Relaxed structures: In0.6875Al0.3125As/In0.375Al0.625As0.75Sb0.25 on In0.6875Al0.3125As(001)

Each layer is strained to the substrate's lattice, and an alloy is one quasirandom cell.

Bulk In0.375Al0.625As0.75Sb0.25, strained in its (001) plane (10 Al, 12 As, 6 In and 4 Sb atoms), relaxed in r2SCAN+rVV10:
32
Lattice="8.4216 0 0 0 8.4216 0 0 0 11.8289" pbc="T T T"
In 4.244 0.024 0.593
Al 4.207 4.176 0.708
In 8.354 0.037 0.77
Al 0.011 4.166 0.899
As 6.278 4.203 2.105
As 2.146 4.096 2.212
As 6.253 8.417 2.274
Sb 2.141 0.092 2.379
In 6.297 6.254 3.749
In 6.295 2.157 3.753
Al 2.121 2.238 3.854
In 2.116 6.185 3.851
As 0.073 2.156 5.265
As 4.133 2.16 5.272
As 4.245 6.283 5.376
As 8.383 6.285 5.374
Al 4.27 0.037 6.581
Al 8.359 0.039 6.625
Al 0.01 4.189 6.707
Al 4.208 4.192 6.675
As 6.285 0.109 8.01
As 6.295 4.103 7.966
As 2.139 4.209 8.063
Sb 2.135 8.418 8.136
Al 6.215 2.153 9.446
In 6.242 6.275 9.455
Al 2.214 2.24 9.556
Al 2.217 6.174 9.561
As 4.247 2.239 10.958
Sb 8.39 2.233 10.955
Sb 0.075 6.19 11.073
As 4.151 6.177 11.063

A superlattice of the two layers (19 Al, 43 As, 29 In and 5 Sb atoms), relaxed in r2SCAN:
96
Lattice="8.4216 0 0 0 8.4216 0 0 0 35.5845" pbc="T T T"
In 0.024 0.031 0.712
Al 4.184 0.027 0.722
In 8.413 4.188 0.737
In 4.213 4.195 0.778
As 6.207 0.043 2.143
As 2.214 0.014 2.203
As 2.092 4.211 2.278
As 6.325 4.182 2.273
In 6.281 6.346 3.709
In 2.139 2.104 3.804
In 6.278 2.087 3.806
In 2.14 6.331 3.784
As 8.392 6.336 5.239
As 8.419 2.096 5.303
As 4.243 6.22 5.347
As 4.21 2.208 5.413
Al 4.232 4.239 6.814
In 8.39 4.24 6.816
In 4.234 8.401 6.801
In 8.39 8.402 6.815
As 2.213 4.319 8.232
As 6.197 4.215 8.332
As 2.106 8.319 8.288
As 6.307 0.001 8.389
In 2.145 2.108 9.678
Al 6.276 2.104 9.688
Al 2.141 6.321 9.676
Al 6.279 6.321 9.683
As 0.001 6.313 10.934
As 8.32 2.105 11.033
As 4.209 6.429 11.067
As 4.313 1.993 11.167
In 4.22 4.237 12.526
In 8.408 4.238 12.519
Al 4.234 8.394 12.59
In 8.397 8.391 12.555
As 2.101 4.209 14.029
As 6.316 4.24 14.046
As 2.198 8.41 14.001
As 6.221 8.383 14.063
In 2.124 2.105 15.566
In 6.301 2.132 15.555
In 2.121 6.302 15.58
In 6.303 6.277 15.642
As 4.218 2.212 17.136
As 8.417 2.198 17.094
As 0.021 6.205 17.148
As 4.19 6.189 17.184
In 4.264 0.003 18.545
In 8.36 0.007 18.53
Al 0.026 4.181 18.562
Al 4.189 4.182 18.611
As 6.334 4.204 19.875
As 2.09 4.109 20.008
As 6.321 8.415 20.118
Sb 2.093 0.08 20.211
In 6.334 2.177 21.543
In 6.337 6.234 21.546
Al 2.093 2.249 21.641
In 2.089 6.173 21.661
As 4.137 2.165 23.019
As 0.08 2.161 23.077
As 4.252 6.28 23.134
As 8.384 6.281 23.198
Al 4.271 0.039 24.333
Al 8.359 0.041 24.416
Al 4.209 4.191 24.428
Al 0.011 4.187 24.502
As 6.287 4.102 25.723
As 6.279 0.11 25.772
As 2.147 4.208 25.819
Sb 2.143 8.418 25.901
Al 6.214 2.156 27.192
In 6.247 6.272 27.207
Al 2.218 2.247 27.306
Al 2.221 6.166 27.311
As 4.252 2.249 28.689
Sb 8.389 2.251 28.695
Sb 0.08 6.173 28.823
As 4.155 6.166 28.798
In 4.231 0.025 30.114
In 8.354 0.04 30.309
Al 4.217 4.172 30.268
Al 0.003 4.161 30.496
As 6.256 4.202 31.702
As 2.173 4.085 31.768
As 6.238 8.418 31.775
Sb 2.146 0.103 31.899
In 6.257 2.111 33.299
In 6.257 6.302 33.295
Al 2.153 2.225 33.399
In 2.15 6.198 33.358
As 0.074 2.137 34.709
As 8.399 6.297 34.801
As 4.125 2.045 34.86
As 4.221 6.393 34.944
